Relaxed surfaces of HfZrO4 (P-1)

Miller indices refer to the conventional cell with roughly a = 6.8 Å, b = 7.4 Å, c = 7.3 Å, alpha = 65.4°, beta = 63.7°, gamma = 61.8°. A slab's termination, or an adsorbate's site, needn't be the most stable one. Unless it was free, the lattice is the bulk crystal's, which may come from another functional.

A (001) slab (8 Hf, 32 O and 8 Zr atoms), relaxed in r2SCAN:
48
Lattice="6.7562 0 0 -3.2403 6.5529 0 0 0 26.9754" pbc="T T F"
O 0.204 6.117 7.509
O 1.668 1.931 8.044
O 3.168 5.267 7.953
O -1.41 4.105 8.446
Zr -1.555 6.225 8.378
O 4.737 1.716 8.628
Zr 3.329 3.311 8.655
Hf 1.577 6.216 8.943
Hf -0.1 2.607 8.964
O 1.351 4.064 9.468
O 0.058 0.621 9.665
O -0.351 6.383 9.985
O 3.563 3.566 10.635
O -0.383 2.864 11.019
O 1.839 5.988 11.234
Hf 1.618 3.812 11.572
Hf -0.164 0.817 11.792
O 1.78 1.764 11.751
Zr 3.106 0.19 11.985
O -2.091 5.826 12.072
Zr 4.857 3.805 12.265
O 4.633 1.588 12.573
O 0.091 4.701 12.763
O 2.927 3.968 13.135
O 0.037 1.168 13.841
O 2.873 0.435 14.212
O -1.67 3.548 14.402
Zr 4.864 1.331 14.711
O 1.815 5.862 14.903
Zr -0.142 4.945 14.991
O 1.184 3.371 15.225
Hf 3.128 4.319 15.184
Hf 1.346 1.324 15.404
O -2.116 5.7 15.742
O 3.347 2.271 15.957
O -0.599 1.569 16.34
O 0.074 5.305 16.99
O 2.906 4.514 17.31
O 1.613 1.071 17.508
Hf 3.064 2.528 18.012
Hf -1.853 5.473 18.032
Zr -0.365 1.825 18.32
O 4.983 3.42 18.347
O 4.374 1.031 18.529
Zr 1.279 5.464 18.598
O 1.296 3.205 18.931
O 3.312 6.421 19.022
O -0.481 5.572 19.466

A (010) slab (8 Hf, 32 O and 8 Zr atoms), relaxed in r2SCAN:
48
Lattice="6.7562 0 0 -3.24 6.5527 0 0 0 26.9837" pbc="T T F"
O 1.576 1.276 7.503
O 5.317 2.136 7.947
O 0.093 5.513 8.054
Hf 3.337 1.17 8.412
O 3.156 3.282 8.479
O 3.766 5.677 8.609
Zr -1.592 4.091 8.666
Zr 0.2 1.195 8.905
Hf 1.853 4.802 8.971
O 0.386 3.364 9.458
O 4.928 0.237 9.674
O 2.132 1.033 9.99
O -1.831 3.847 10.642
O 2.156 4.548 11.024
O -0.067 1.409 11.244
Zr 0.139 3.604 11.582
Hf 5.168 0.051 11.795
O -0.018 5.659 11.751
Zr 1.893 0.672 11.99
O 3.857 1.596 12.087
Hf 3.654 3.615 12.276
O -2.867 5.807 12.583
O 1.685 2.712 12.771
O -1.184 3.453 13.141
O 1.736 6.229 13.842
O 2.106 0.417 14.213
O 3.418 3.875 14.4
Hf 3.654 6.067 14.708
O -0.065 1.533 14.897
Zr 1.898 2.457 14.994
Hf -1.377 3.078 15.189
O 0.57 4.023 15.233
Zr 0.413 6.078 15.401
O 3.858 1.72 15.74
O -1.604 5.134 15.96
O 2.383 5.835 16.342
O 1.66 2.096 16.994
O -1.137 2.892 17.31
O 0.166 6.318 17.525
Hf -1.302 4.88 18.013
Zr 3.592 1.934 18.078
Zr 2.144 5.591 18.318
O 3.541 4.005 18.375
O -2.604 6.4 18.505
Hf 0.455 1.959 18.572
O 0.459 4.169 18.929
O 5.231 0.993 19.037
O 2.215 1.853 19.481

A (111) slab (8 Hf, 32 O and 8 Zr atoms), relaxed in r2SCAN with the first 20 atoms held:
48
Lattice="7.3102 0 0 3.0931 6.7627 0 0 0 25.874" pbc="T T F"
O 8.766 6.548 10.816
O 1.796 0.839 10.991
Hf 6.784 6.628 11.348
Zr 3.365 6.139 11.435
Zr 5.561 3.434 11.589
Hf 2.142 2.944 11.677
O 4.037 1.971 12.033
O 7.47 3.025 12.208
O 5.258 5.409 12.44
O 2.382 4.694 12.71
O 7.141 0.409 13.164
O 7.397 6.487 13.4
O 2.086 2.086 13.64
O 5.491 3.134 13.821
Zr 7.405 2.165 14.187
Hf 3.991 1.682 14.268
Hf 9.25 5.748 14.42
Zr 5.836 5.264 14.502
O 7.75 4.296 14.868
O 3.846 5.344 15.049
O 2.795 2.529 7.589
O 7.207 1.853 7.858
O 5.112 4.385 7.918
O 8.575 5.234 8.107
Zr 3.142 4.236 8.503
Hf 6.869 3.834 8.612
Hf 1.77 1.301 8.798
Zr 5.764 0.54 8.852
O 3.467 6.433 9.189
O 3.708 0.58 9.268
O 1.482 3.082 9.704
O 5.865 2.408 9.859
O 6.578 4.847 10.359
O 3.644 4.16 10.57
O 5.871 0.951 15.293
O 2.985 0.285 15.497
O 3.674 2.73 15.976
O 8.035 2.02 16.174
O 5.806 4.544 16.617
O 9.167 5.473 16.661
Hf 3.755 4.589 16.983
Zr 7.739 3.826 17.099
Hf 6.444 0.858 17.319
Zr 2.716 1.298 17.273
O 4.027 6.612 17.755
O 4.474 0.742 17.934
O 2.377 3.29 18.005
O 6.767 2.562 18.286

A (100) slab (8 Hf, 32 O and 8 Zr atoms), relaxed in r2SCAN with the first 20 atoms held:
48
Lattice="7.31 0 0 -3.0929 6.7628 0 0 0 25.8741" pbc="T T F"
O 4.398 5.3 10.84
O 0.979 6.356 11.02
Hf -0.926 5.391 11.371
Hf 2.489 4.891 11.45
Hf 0.309 2.206 11.604
Hf 3.724 1.705 11.684
O 1.819 0.741 12.034
O 5.71 1.797 12.215
O 0.622 4.166 12.457
O 3.467 3.458 12.71
O 2.925 5.936 13.165
O -1.517 5.244 13.417
O 3.784 0.857 13.646
O 0.364 1.904 13.821
Zr 5.771 0.927 14.194
Zr 1.878 0.454 14.283
Zr 3.914 4.5 14.436
Zr 0.021 4.027 14.525
O 5.428 3.05 14.898
O 2.008 4.097 15.073
O 3.067 1.294 7.589
O 5.989 0.607 7.868
O 0.77 3.163 7.924
O 4.58 4.01 8.111
Zr 2.745 3.006 8.531
Zr -0.986 2.604 8.608
Zr 4.075 0.05 8.794
Zr 4.305 6.071 8.882
O 2.401 5.186 9.226
O -0.949 6.096 9.288
O 4.356 1.851 9.709
O 0.006 1.169 9.888
O -0.699 3.607 10.382
O 2.2 2.927 10.59
O 4.191 6.481 15.315
O -0.196 5.81 15.519
O 2.194 1.489 16.004
O 5.114 0.792 16.179
O 0.045 3.299 16.635
O 4.01 4.225 16.698
Hf 2.097 3.358 17.012
Hf 5.416 2.575 17.095
Hf 3.168 0.067 17.268
Hf 3.663 6.39 17.347
O 1.82 5.391 17.756
O -1.683 6.278 17.939
O 3.509 2.045 18.013
O 6.409 1.328 18.285

A (010) slab (8 Hf, 32 O and 8 Zr atoms), relaxed in r2SCAN:
48
Lattice="6.7562 0 0 -3.24 6.5527 0 0 0 26.9494" pbc="T T F"
O -1.687 3.727 7.501
O 2.111 4.575 7.948
O 0.047 1.342 8.042
Zr 0.069 3.616 8.372
O -0.055 5.738 8.414
O 3.809 1.564 8.647
Hf 1.944 6.517 8.662
Zr 1.851 0.67 8.928
Hf 3.699 3.618 8.936
O -2.85 5.771 9.459
O 1.705 2.66 9.631
O -1.123 3.476 9.987
O 1.702 6.248 10.623
O 2.13 0.404 11.016
O 3.45 3.842 11.221
Hf 3.655 6.026 11.56
O -0.046 1.518 11.727
Zr 1.923 2.465 11.78
Hf -1.348 3.095 11.979
O 0.59 4.004 12.073
Zr 0.409 6.029 12.253
O 3.9 1.691 12.559
O -1.585 5.121 12.767
O 2.342 5.869 13.118
O 1.726 2.101 13.832
O -1.104 2.849 14.183
O 0.167 6.279 14.39
Zr 3.658 1.941 14.696
O 3.477 3.965 14.877
Hf -1.34 4.875 14.97
Zr 2.145 5.505 15.169
O -2.643 6.452 15.222
Hf 0.412 1.943 15.389
O 0.617 4.128 15.729
O 5.177 1.013 15.933
O 2.365 1.722 16.327
O -1.566 4.494 16.963
O 2.363 5.31 17.319
O 0.162 2.199 17.491
Zr 5.457 0.747 18.022
Hf 0.369 4.352 18.014
Hf 2.123 1.453 18.287
O 0.258 6.406 18.303
O 4.123 2.232 18.535
Zr 3.999 4.354 18.577
O 0.504 0.075 18.908
O 1.957 3.395 19.002
O -1.001 4.242 19.449

A (001) slab (8 Hf, 32 O and 8 Zr atoms), relaxed in r2SCAN:
48
Lattice="6.7562 0 0 -3.2403 6.5529 0 0 0 26.957" pbc="T T F"
O 0.181 1.983 7.495
O 3.189 1.125 7.94
O -1.53 4.321 8.056
Hf 5.18 2.092 8.406
O 2.1 6.534 8.451
O 1.474 4.148 8.625
Hf 0.106 5.738 8.672
Zr 1.555 2.077 8.898
Zr 3.426 5.025 8.936
O -1.855 6.46 9.452
O 3.58 3.033 9.638
O -0.385 2.213 9.991
O 0.354 5.996 10.63
O 3.126 5.287 11.021
O 1.807 1.866 11.228
Zr -1.621 6.215 11.571
O -1.442 4.164 11.728
Zr 3.343 3.219 11.782
Hf -0.137 2.594 11.984
O 4.674 1.678 12.088
Hf 1.626 6.208 12.263
O 1.364 4.019 12.569
O 0.084 0.572 12.774
O -0.293 6.367 13.124
O 3.533 3.609 13.833
O -0.36 2.852 14.183
O 1.875 5.958 14.388
Hf 1.613 3.768 14.694
O 1.806 1.745 14.869
Hf -0.139 0.83 14.973
Zr 3.137 0.205 15.175
O -2.074 5.813 15.229
Zr 4.861 3.761 15.386
O 4.673 1.557 15.729
O 0.113 4.689 15.936
O 2.885 3.981 16.327
O 0.109 1.211 16.966
O 2.9 0.391 17.319
O -1.662 3.517 17.505
Zr -0.186 4.952 18.021
Zr 4.925 1.347 18.059
Hf 3.133 4.239 18.285
O 1.765 5.829 18.332
O 1.14 3.442 18.506
Hf 1.3 1.332 18.551
O -1.986 5.656 18.901
O 3.291 2.299 19.017
O -0.457 1.44 19.462

A (321) slab (20 Hf, 80 O and 20 Zr atoms), relaxed in r2SCAN:
120
Lattice="10.4074 0 0 5.2034 12.3099 0 0 0 24.8977" pbc="T T F"
O 1.654 0.902 7.315
O 6.151 7.038 7.338
O 11.337 7.071 7.342
O 6.875 0.897 7.366
O 6.445 3.837 7.932
O 11.62 3.842 7.941
Hf 7.46 5.639 7.929
Zr 12.621 5.648 7.895
O 6.576 9.998 7.926
O 11.784 9.991 7.947
Zr 5.552 11.8 7.891
Hf 10.79 11.797 7.934
O 3.738 4.02 8.247
O 8.946 4.051 8.274
O 9.277 10.198 8.257
O 14.464 10.183 8.264
Zr 2.603 2.251 8.481
Hf 7.81 2.275 8.5
Zr 5.201 8.402 8.48
Hf 10.403 8.434 8.501
O 4.223 0.845 8.629
O 9.424 0.881 8.633
O 3.576 7.009 8.642
O 8.794 7.027 8.618
Zr 5.251 4.067 9.686
Hf 10.473 4.063 9.705
O 11.939 5.644 9.743
O 6.741 5.655 9.733
Zr 7.739 10.229 9.688
Hf 12.961 10.211 9.704
O 6.267 11.819 9.724
O 11.479 11.791 9.752
O 1.245 2.283 10.035
O 6.465 2.278 10.031
O 6.543 8.443 10.041
O 11.764 8.427 10.025
O 3.787 2.589 10.49
O 9.008 2.599 10.481
O 3.999 8.748 10.498
O 9.223 8.749 10.472
Zr 4.938 0.819 10.736
Hf 10.144 0.825 10.711
Zr 8.072 6.979 10.73
Hf 13.271 6.975 10.717
O 4.2 5.472 10.833
O 9.403 5.463 10.822
O 8.801 11.624 10.842
O 14.021 11.62 10.812
O 6.048 4.004 11.815
O 11.262 3.994 11.808
O 12.168 10.149 11.803
O 6.947 10.157 11.82
Hf 2.344 2.653 12.063
Zr 7.533 2.661 12.061
Hf 5.469 8.806 12.063
Zr 10.671 8.817 12.06
O 1.277 0.783 12.222
O 6.531 6.943 12.248
O 11.749 6.941 12.234
O 6.461 0.791 12.26
O 9.15 1.071 12.638
O 3.876 7.229 12.65
O 3.926 1.079 12.676
O 9.065 7.231 12.664
Hf 4.938 5.366 12.834
Zr 10.143 5.355 12.838
Hf 8.063 11.52 12.835
Zr 13.281 11.511 12.836
O 3.459 4.015 13.078
O 8.646 4.023 13.095
O 4.359 10.168 13.083
O 9.552 10.179 13.089
O 1.606 2.548 14.056
O 6.792 2.552 14.085
O 6.207 8.7 14.065
O 11.41 8.709 14.075
Hf 5.467 1.037 14.186
Zr 10.673 1.044 14.162
Hf 7.543 7.197 14.181
Zr 12.742 7.194 14.168
O 6.408 5.424 14.399
O 11.591 5.423 14.425
O 6.619 11.583 14.407
O 11.806 11.573 14.416
O 3.863 5.729 14.857
O 9.05 5.745 14.873
O 9.161 11.889 14.862
O 14.349 11.894 14.867
O 9.335 2.381 15.145
O 4.14 2.353 15.174
Zr 2.668 3.943 15.21
Hf 7.852 3.961 15.194
O 3.665 8.517 15.164
O 8.875 8.528 15.155
Zr 5.155 10.105 15.211
Hf 10.341 10.109 15.192
O 0.98 1.017 16.269
O 6.186 0.981 16.265
O 12.02 7.145 16.28
O 6.831 7.163 16.256
Hf 10.411 5.738 16.397
Zr 5.206 5.77 16.417
Zr 7.804 11.921 16.417
Hf 13.003 11.897 16.397
O 6.35 3.989 16.634
O 11.537 3.974 16.641
O 11.868 10.122 16.623
O 6.668 10.152 16.65
Zr 4.854 2.372 17.007
Hf 10.024 2.376 16.963
O 3.83 4.174 16.972
O 9.03 4.181 16.951
Zr 8.193 8.524 17.002
Hf 13.354 8.533 16.969
O 9.194 10.33 16.957
O 14.369 10.335 16.966
O 8.736 0.965 17.532
O 3.549 0.96 17.583
O 4.255 7.135 17.56
O 9.477 7.101 17.555

A (11-1) slab (16 Hf, 64 O and 16 Zr atoms), relaxed in r2SCAN:
96
Lattice="7.3102 0 0 -2.8964 11.5963 0 0 0 30.6052" pbc="T T F"
O 1.224 5.252 7.719
O 4.928 5.077 8.197
O -0.943 7.49 8.397
Zr 2.97 5.567 8.607
Hf -0.524 5.611 8.782
O 3.425 7.581 9.192
O 4.858 1.642 9.397
O 1.279 1.605 9.749
O 2.888 4.075 9.988
Zr -1.853 8.159 9.995
O 1.393 6.179 10.091
Hf 6.609 2.044 10.246
Zr 3.108 2.091 10.394
O -0.223 4.06 10.468
O -1.471 6.298 10.647
O 0.136 8.683 10.559
Hf 2.063 8.034 10.691
O -1.864 10.146 10.892
O 2.073 9.999 11.43
Hf 1.728 4.845 11.641
O 6.567 0.713 11.71
O 5.117 2.869 11.669
O 3.916 8.233 11.681
Zr -0.013 10.32 11.851
O 3.407 0.752 12.104
Zr 5.616 4.851 12.08
O 2.018 2.889 12.158
O 3.605 5.361 12.279
Hf 3.918 10.335 12.304
O 1.717 7.021 12.506
O 0.204 4.962 13.088
Zr 5.348 1.585 13.299
O -1.535 11.195 13.349
O 5.591 6.599 13.396
O -0.112 9.075 13.394
Hf 3.626 7.138 13.521
Hf 1.923 1.602 13.715
O 2.712 11.181 13.855
O -0.086 2.012 14.009
Zr 0.156 7.088 13.97
O 5.305 3.703 14.112
O 4.231 9.125 14.074
O 3.779 1.688 14.722
O 1.895 3.376 14.89
O 3.404 5.761 15.01
O 2.086 7.942 14.951
Zr -0.122 3.837 15.123
Hf -1.228 9.973 15.054
Zr 2.665 9.947 15.482
Hf 3.771 3.811 15.551
O -0.861 8.022 15.596
O 0.457 5.842 15.654
O 0.649 10.408 15.715
O 1.661 0.499 15.883
O 5.623 4.658 16.531
O 4.548 10.081 16.493
O 5.526 0.175 16.597
Zr 2.387 6.696 16.635
O -0.169 2.603 16.75
Hf 3.516 0.585 16.89
Hf -1.082 6.646 17.085
O 2.655 4.708 17.211
O 4.262 7.185 17.21
Zr 0.091 0.602 17.306
O 4.079 2.588 17.256
O 2.339 8.822 17.517
O 0.827 6.763 18.099
Hf 5.935 3.449 18.301
O -1.062 8.423 18.326
O 0.525 10.895 18.447
O 2.032 1.435 18.501
Zr 4.237 8.933 18.526
Zr 2.556 3.464 18.755
O 6.182 1.474 18.895
O -1.373 5.551 18.924
O -2.574 10.915 18.936
Hf 0.815 8.939 18.965
O 0.471 3.784 19.176
O 4.408 3.637 19.713
Hf 0.481 5.75 19.914
O 2.408 5.1 20.046
O 4.014 7.486 19.958
O 2.766 9.724 20.137
Zr 2.332 0.096 20.212
Hf 6.141 0.143 20.359
O 1.15 7.605 20.514
Zr 4.396 5.624 20.611
O -0.345 9.708 20.617
O 4.16 0.582 20.857
O 0.582 0.545 21.208
O -0.882 6.203 21.414
Hf 3.067 8.173 21.823
Zr -0.427 8.216 21.998
O 3.486 6.294 22.209
O 4.925 8.707 22.408
O 1.319 8.531 22.886

A (11-1) slab (24 Hf, 96 O and 24 Zr atoms), relaxed in r2SCAN:
144
Lattice="7.3102 0 0 -2.8964 11.5963 0 0 0 37.2119" pbc="T T F"
O 1.211 5.229 7.715
O 4.917 5.053 8.205
O -0.962 7.465 8.383
Zr 2.956 5.55 8.602
Hf -0.533 5.595 8.781
O 3.411 7.566 9.185
O 4.842 1.641 9.392
O 1.268 1.597 9.764
O 2.871 4.065 9.985
Zr -1.873 8.141 9.979
O 1.379 6.166 10.079
Hf 6.594 2.038 10.243
Zr 3.1 2.085 10.402
O -0.224 4.051 10.485
O 0.124 8.679 10.523
O -1.474 6.288 10.65
Hf 2.044 8.019 10.684
O -1.891 10.127 10.854
O 2.047 9.978 11.444
Hf 1.713 4.835 11.636
O 6.533 0.692 11.687
O 5.104 2.863 11.667
O 3.901 8.219 11.676
Zr -0.041 10.301 11.826
O 3.398 0.734 12.109
Zr 5.606 4.845 12.086
O 2.037 2.892 12.173
O 3.597 5.354 12.267
Hf 3.904 10.322 12.286
O 1.697 7 12.494
O 0.2 4.952 13.106
Zr 5.343 1.576 13.292
O -1.557 11.167 13.286
O 5.579 6.577 13.409
O -0.164 9.03 13.356
Hf 3.61 7.117 13.513
Hf 1.909 1.571 13.708
O -0.085 2.036 13.937
O 2.745 11.186 13.86
Zr 0.152 7.067 13.98
O 5.291 3.696 14.127
O 4.215 9.106 14.072
O 3.777 1.661 14.737
O 1.888 3.333 14.938
O 2.073 7.915 14.93
O 3.391 5.745 15.003
Hf -1.258 9.942 15.006
Zr -0.127 3.835 15.113
Zr 2.641 9.914 15.465
Hf 3.764 3.819 15.578
O -0.863 8.001 15.616
O 0.635 10.403 15.595
O 1.597 0.451 15.747
O 0.468 5.827 15.682
O 4.546 10.064 16.504
O 5.49 0.117 16.62
O 5.64 4.672 16.574
O -0.296 2.525 16.658
Zr 2.376 6.668 16.656
Hf 3.479 0.586 16.752
Hf -1.055 6.647 17.132
O 2.735 4.716 17.233
O 4.266 7.159 17.24
Zr 0.071 0.58 17.26
O 4.096 2.562 17.281
O 2.319 8.801 17.447
O 0.834 6.79 18.15
O 1.967 1.401 18.202
Hf 5.961 3.417 18.282
O -1.086 8.425 18.332
O 0.431 10.857 18.298
Zr 4.223 8.952 18.454
Zr 2.537 3.387 18.758
O 6.329 1.482 18.914
O 0.536 3.915 18.88
Hf 0.8 8.922 18.93
O -2.517 10.938 19.01
O -1.384 5.549 19.062
O 4.441 3.538 19.765
O 2.665 9.777 19.931
Zr 2.276 0.163 19.952
O 2.494 5.18 19.972
O 4.026 7.623 19.979
Hf 0.505 5.692 20.08
Hf 6.178 0.157 20.46
O 4.167 0.626 20.592
Zr 4.384 5.671 20.556
O 1.121 7.667 20.638
O -0.254 9.815 20.554
O 2.214 2.275 20.708
O 0.749 0.292 21.465
O -1.018 6.513 21.53
O 6.126 1.937 21.617
O 0.313 4.338 21.596
Hf 2.996 8.52 21.634
Zr 4.119 2.426 21.747
Zr -0.423 8.504 22.099
Hf 0.708 2.397 22.206
O 3.37 6.595 22.209
O 4.688 4.425 22.282
O 4.873 9.006 22.274
O 2.984 10.678 22.475
O 2.545 3.233 23.14
O 1.469 8.643 23.085
Zr -0.702 5.272 23.232
O -0.465 10.303 23.275
O 4.015 1.153 23.352
Hf -2.459 10.768 23.504
Hf 3.15 5.223 23.699
O 1.181 5.762 23.803
O 1.007 1.172 23.926
O -0.386 3.31 23.856
Zr 1.418 10.764 23.92
O -0.75 7.388 24.106
O 5.063 5.339 24.718
Hf 2.856 2.017 24.926
O 3.163 6.985 24.945
O 4.724 9.447 25.039
O 6.259 0.009 25.103
Zr 1.155 7.495 25.126
Zr -0.509 2.038 25.386
O 3.124 0.051 25.525
O 2.859 4.121 25.536
O 1.656 9.476 25.545
Hf 5.047 7.505 25.576
O 4.714 2.361 25.768
O 1.341 2.212 26.358
Hf 4.716 4.32 26.528
O 0.924 6.052 26.562
O -0.674 3.66 26.689
O -0.326 8.289 26.727
Zr 3.661 10.254 26.81
Hf 0.166 10.301 26.969
O 5.381 6.173 27.133
Zr 1.323 4.198 27.233
O 3.889 8.274 27.227
O -1.818 10.742 27.448
O 1.918 10.698 27.819
O 3.349 4.773 28.027
Hf -0.016 6.745 28.431
Zr 3.804 6.79 28.61
O 0.412 4.874 28.829
O 1.843 7.286 29.007
O -1.761 7.11 29.497

A (1-10) slab (12 Hf, 48 O and 12 Zr atoms), relaxed in r2SCAN:
72
Lattice="7.31 0 0 1.2225 10.5545 0 0 0 24.5091" pbc="T T F"
O 2.536 0.184 7.648
O 2.905 2.684 7.585
O 3.147 5.484 7.634
O 3.517 7.963 7.592
O 7.267 3.303 7.713
O 7.894 8.592 7.73
O 6.399 0.776 7.924
O 6.995 6.087 7.896
Zr 4.345 1.173 7.963
Hf 4.953 6.459 7.974
Zr 1.036 1.64 8.088
Hf 1.652 6.939 8.095
O 5.063 4.795 9.102
O 5.681 10.045 9.105
Zr 3.151 3.999 9.186
Hf 3.769 9.267 9.193
Zr 7.077 4.394 9.331
Hf 7.696 9.679 9.342
O 4.365 2.211 9.597
O 1.577 5.469 9.649
O 4.962 7.489 9.599
O 0.98 0.17 9.678
O 1.35 2.797 9.787
O 1.984 8.076 9.782
O 6.504 3.267 11.135
O 7.127 8.551 11.116
O 6.141 0.665 11.182
O 6.753 5.92 11.214
O 3.559 3.926 11.293
O 4.162 9.203 11.284
Hf 0.704 1.648 11.473
Zr 1.319 6.922 11.483
Hf 4.629 2.103 11.657
Zr 5.242 7.364 11.666
O 2.733 1.363 11.794
O 3.349 6.615 11.812
O 1.386 5.201 12.715
O 1.992 10.504 12.697
Zr 7.409 9.755 12.843
Hf 6.8 4.461 12.852
Hf 3.414 4.916 13.036
Zr 4.022 10.197 13.026
O 0.559 2.638 13.216
O 1.179 7.916 13.225
O 4.676 0.645 13.295
O 5.287 5.9 13.327
O 4.924 3.297 13.374
O 5.525 8.568 13.393
O 2.769 3.767 14.722
O 3.357 9.042 14.728
O 3.138 6.394 14.831
O 2.542 1.096 14.86
O 7.064 4.353 14.912
O 7.69 9.63 14.911
Zr 4.351 2.17 15.179
Hf 4.956 7.44 15.167
Zr 0.968 2.565 15.323
Hf 1.572 7.852 15.316
O 6.366 1.769 15.408
O 6.971 7.073 15.404
Zr 3.083 4.924 16.421
Hf 3.689 10.18 16.414
Hf 6.476 0.105 16.535
Zr 7.084 5.391 16.546
O 4.433 0.477 16.613
O 5.029 5.788 16.585
O 4.162 3.261 16.796
O 4.757 8.527 16.779
O 0.972 1.08 16.875
O 1.213 3.88 16.924
O 1.583 6.38 16.861
O 1.825 9.156 16.917

A (112) slab (12 Hf, 48 O and 12 Zr atoms), relaxed in r2SCAN:
72
Lattice="7.3102 0 0 -1.2224 10.5545 0 0 0 24.5056" pbc="T T F"
O 6.644 1.117 7.582
O 6.425 3.914 7.637
O 6.068 6.401 7.594
O 5.806 9.179 7.64
O 2.292 1.753 7.722
O 1.682 7.008 7.718
O 2.538 4.501 7.93
O 1.979 9.784 7.886
Zr 4.604 4.897 7.952
Hf 4.011 10.159 7.982
Zr 1.236 0.09 8.069
Hf 0.594 5.358 8.11
O 4.487 3.218 9.092
O 3.904 8.492 9.111
Zr 6.404 2.426 9.184
Hf 5.81 7.71 9.19
Hf 2.478 2.844 9.345
Zr 1.883 8.097 9.325
O 5.209 0.634 9.608
O 4.598 5.935 9.584
O 0.066 9.164 9.649
O 0.667 3.899 9.676
O 0.904 1.243 9.776
O 0.277 6.502 9.79
O 3.069 1.714 11.119
O 2.434 6.97 11.129
O 2.808 4.357 11.187
O 2.207 9.649 11.206
O 6 2.353 11.291
O 5.411 7.645 11.283
Zr 1.546 0.085 11.473
Hf 0.942 5.354 11.481
Hf 4.93 0.531 11.663
Zr 4.331 5.805 11.656
O 6.23 5.061 11.797
O 5.598 10.338 11.805
O 0.883 3.648 12.7
O 0.251 8.926 12.708
Hf 2.774 2.901 12.843
Zr 2.15 8.182 12.85
Zr 6.157 3.347 13.033
Hf 5.539 8.633 13.025
O 1.703 1.079 13.214
O 1.07 6.342 13.222
O 4.274 4.338 13.299
O 3.673 9.63 13.319
O 4.635 1.718 13.386
O 4.047 7.017 13.376
O 6.799 2.19 14.729
O 6.205 7.485 14.716
O 5.814 10.088 14.829
O 2.494 2.798 14.898
O 6.415 4.823 14.857
O 1.884 8.052 14.922
Hf 5.226 0.588 15.16
Zr 4.598 5.89 15.181
Zr 1.3 1.006 15.321
Hf 0.671 6.277 15.315
O 3.217 0.215 15.414
O 2.577 5.495 15.394
Zr 6.468 3.342 16.437
Hf 5.887 8.629 16.395
Hf 2.47 3.828 16.524
O 4.502 4.203 16.62
Zr 1.877 9.09 16.553
O 3.943 9.486 16.576
O 5.411 1.679 16.784
O 4.799 6.979 16.787
O 1.059 2.316 16.923
O 0.675 4.808 16.866
O 0.414 7.586 16.912
O 0.056 10.073 16.868

A (120) slab (16 Hf, 64 O and 16 Zr atoms), relaxed in r2SCAN:
96
Lattice="7.31 0 0 2.8963 11.5967 0 0 0 30.6124" pbc="T T F"
O 4.03 1.267 7.731
O 0.34 1.101 8.206
O 6.187 3.507 8.408
Hf 2.294 1.577 8.63
Hf 5.788 1.623 8.781
O 1.814 3.57 9.182
O 3.277 9.249 9.392
O 6.834 9.212 9.742
O 2.363 0.096 9.984
Zr 7.1 4.17 10.006
O 3.846 2.191 10.09
Zr 8.821 9.654 10.231
Zr 5.012 9.708 10.4
O 5.477 0.09 10.486
O 5.123 4.72 10.567
O 6.718 2.311 10.661
Zr 3.19 4.064 10.672
O 7.113 6.171 10.908
O 3.2 6.028 11.471
Hf 3.518 0.869 11.649
O 1.338 4.269 11.674
O 8.886 8.33 11.721
O 3.049 10.493 11.671
Hf 5.276 6.334 11.864
Hf 6.936 0.862 12.091
O 4.739 8.349 12.094
O 6.125 10.508 12.15
O 1.631 1.363 12.273
Hf 8.649 6.356 12.317
O 3.538 3.017 12.51
O 5.05 0.958 13.097
O 6.778 7.2 13.35
Zr 2.8 9.204 13.296
O 6.957 2.603 13.385
O 5.367 5.089 13.392
Zr 1.619 3.154 13.527
Zr 6.229 9.219 13.708
O 2.527 7.208 13.881
Zr 5.087 3.104 13.97
O 8.243 9.647 14.011
O 8.338 5.156 14.086
O 2.837 11.341 14.106
O 4.363 9.325 14.72
O 6.263 11.004 14.904
O 1.844 1.782 15.022
O 3.171 3.973 14.965
Hf 6.475 5.99 15.062
Hf 8.273 11.452 15.12
Hf 2.581 5.964 15.493
O 4.786 1.845 15.648
O 6.114 4.037 15.59
Hf 4.379 11.425 15.551
O 4.591 6.411 15.709
O 6.491 8.091 15.893
O 6.93 0.663 16.526
O 8.017 6.075 16.506
Zr 2.871 2.715 16.642
O 2.611 7.768 16.601
O 8.327 10.207 16.731
Zr 4.625 8.197 16.904
Zr 6.339 2.664 17.085
O 2.591 0.73 17.22
O 1.001 3.216 17.227
Zr 8.054 8.211 17.316
O 4.076 10.216 17.263
O 2.908 4.861 17.515
O 4.42 2.802 18.103
O 6.327 4.456 18.34
Hf 9.515 11.059 18.295
Hf 8.332 4.957 18.521
O 4.73 6.908 18.462
O 6.116 9.067 18.518
Hf 5.578 11.081 18.748
O 6.62 1.55 18.939
O 7.805 6.923 18.941
O 9.278 9.085 18.891
Hf 4.44 4.95 18.964
O 7.654 11.388 19.142
O 3.742 11.245 19.704
Zr 4.768 1.754 19.94
O 2.835 1.099 20.045
O 1.24 3.508 19.951
O 2.481 5.728 20.126
Zr 5.842 7.707 20.212
Zr 2.033 7.762 20.381
O 4.112 3.628 20.522
Zr 0.858 1.649 20.606
O 5.595 5.723 20.628
O 4.02 8.203 20.87
O 7.577 8.166 21.22
O 6.144 2.249 21.431
Hf 2.17 4.196 21.831
Hf 5.664 4.241 21.983
O 1.771 2.311 22.204
O 7.617 4.718 22.407
O 3.928 4.552 22.881
